Relaxed structures: Im-3m Fe(100) on Fm-3m Pd(100)

1 cell of Fe(100) on 1 of Pd(100), with [010] along [011]; the film is strained by −3.5% and −3.5% in the plane and +3.8% along its normal. The learned potential PET-MAD placed the film on the substrate, for up to three pairs of terminations. DFT then relaxed up to 6 Å on each side of the interface, with the rest of the substrate held and the rest of the film rigid, and the same atoms of each slab alone.

The strained slab of Im-3m Fe(100) alone (Fe9), relaxed in r2SCAN+rVV10:
9
Lattice="2.7557 0 0 0 2.7557 0 0 0 25.6" pbc="T T F"
Fe 1.37 1.37 6.835
Fe 2.748 2.748 8.305
Fe 1.37 1.37 9.815
Fe 2.748 2.748 11.304
Fe 1.37 1.37 12.8
Fe 2.748 2.748 14.282
Fe 1.37 1.37 15.764
Fe 2.748 2.748 17.246
Fe 1.37 1.37 18.728
